Relaxed structures: P21/m ZrTe3(001) on Im-3m W(110)

4 cells of ZrTe3(001) on 13 of W(110), with [110] along [3-3-1]; the film is strained by +1.2% and −3.5% in the plane and +0.9% along its normal. The learned potential PET-MAD placed the film on the substrate, for up to three pairs of terminations. DFT then relaxed up to 6 Å on each side of the interface, with the rest of the substrate held and the rest of the film rigid, and the same atoms of each slab alone.

The strained slab of P21/m ZrTe3(001) alone (48 Te and 16 Zr atoms), relaxed in r2SCAN+rVV10:
64
Lattice="-6.3832 2.5792 0 -3.6475 -12.8959 0 0 0 30.24" pbc="T T F"
Te -6.142 -11.357 6.616
Te -3.196 -10.527 6.596
Te -6.825 -7.488 6.615
Te -3.881 -6.66 6.596
Te -7.51 -3.619 6.615
Te -4.566 -2.791 6.597
Te -1.811 -2.33 6.616
Te -5.249 1.079 6.597
Zr -7.867 -9.653 8.322
Zr -8.551 -5.785 8.321
Zr -2.852 -4.496 8.321
Zr -3.537 -0.627 8.321
Te -5.013 -9.009 9.461
Te -5.697 -5.14 9.461
Te -6.381 -1.271 9.461
Te -0.682 0.019 9.461
Te -8.212 -7.72 10.563
Te -2.512 -6.431 10.563
Te -3.196 -2.562 10.562
Te -3.88 1.307 10.562
Zr -4.675 -10.946 11.704
Zr -5.358 -7.077 11.704
Zr -6.042 -3.209 11.704
Zr -6.726 0.66 11.704
Te -9.363 -10.023 13.445
Te -6.41 -9.293 13.384
Te -3.663 -8.734 13.445
Te -7.094 -5.424 13.384
Te -4.347 -4.865 13.445
Te -1.395 -4.135 13.384
Te -5.031 -0.996 13.445
Te -2.079 -0.266 13.384
Te -8.229 -7.681 16.785
Te -2.53 -6.392 16.785
Te -3.214 -2.523 16.785
Te -3.898 1.346 16.785
Te -4.805 -11.018 16.851
Te -5.489 -7.149 16.851
Te -6.173 -3.28 16.851
Te -6.857 0.589 16.851
Zr -6.54 -9.359 18.533
Zr -7.224 -5.49 18.533
Zr -1.525 -4.201 18.533
Zr -2.209 -0.332 18.533
Te -9.383 -9.996 19.694
Te -3.683 -8.706 19.694
Te -4.367 -4.838 19.694
Te -5.051 -0.969 19.694
Te -6.199 -11.293 20.745
Te -6.883 -7.424 20.745
Te -7.567 -3.555 20.745
Te -1.867 -2.265 20.745
Zr -3.347 -10.644 21.918
Zr -4.031 -6.775 21.918
Zr -4.715 -2.906 21.918
Zr -5.399 0.962 21.918
Te -8.012 -9.735 23.617
Te -5.081 -8.976 23.595
Te -8.696 -5.867 23.617
Te -5.765 -5.107 23.595
Te -2.997 -4.577 23.617
Te -6.449 -1.238 23.595
Te -3.68 -0.708 23.617
Te -0.75 0.051 23.595
